Relaxed crystal structures

Pt3Bi2Se2 (I213), relaxed in r2SCAN+rVV10:
{"group": "I2_13", "cell": {"a": 8.557}, "sites": [["Pt", "12b", 0.2954, 0, 0.25], ["Bi", "8a", 0.0164, 0.0164, 0.0164], ["Se", "8a", 0.2834, 0.2834, 0.2834]]}

BiPdSe (P213), relaxed in PBEsol:
{"group": "P2_13", "cell": {"a": 6.422}, "sites": [["Bi", "4a", 0.3681, 0.3681, 0.3681], ["Pd", "4a", 0.0148, 0.0148, 0.0148], ["Se", "4a", 0.6188, 0.6188, 0.6188]]}

Pt3Bi2Se2 (I213), relaxed in PBEsol:
{"group": "I2_13", "cell": {"a": 8.519}, "sites": [["Pt", "12b", 0.294, 0, 0.25], ["Bi", "8a", 0.0173, 0.0173, 0.0173], ["Se", "8a", 0.2843, 0.2843, 0.2843]]}

BiPdSe (F-43m), relaxed in r2SCAN+rVV10:
{"group": "F-43m", "cell": {"a": 6.532}, "sites": [["Bi", "4a", 0, 0, 0], ["Se", "4b", 0.5, 0.5, 0.5], ["Pd", "4c", 0.25, 0.25, 0.25]]}
